Relaxed crystal structures

Ba3AsN (Pm-3m), relaxed in r2SCAN:
{"group": "Pm-3m", "cell": {"a": 5.414}, "sites": [["Ba", "3c", 0, 0.5, 0.5], ["As", "1a", 0, 0, 0], ["N", "1b", 0.5, 0.5, 0.5]]}
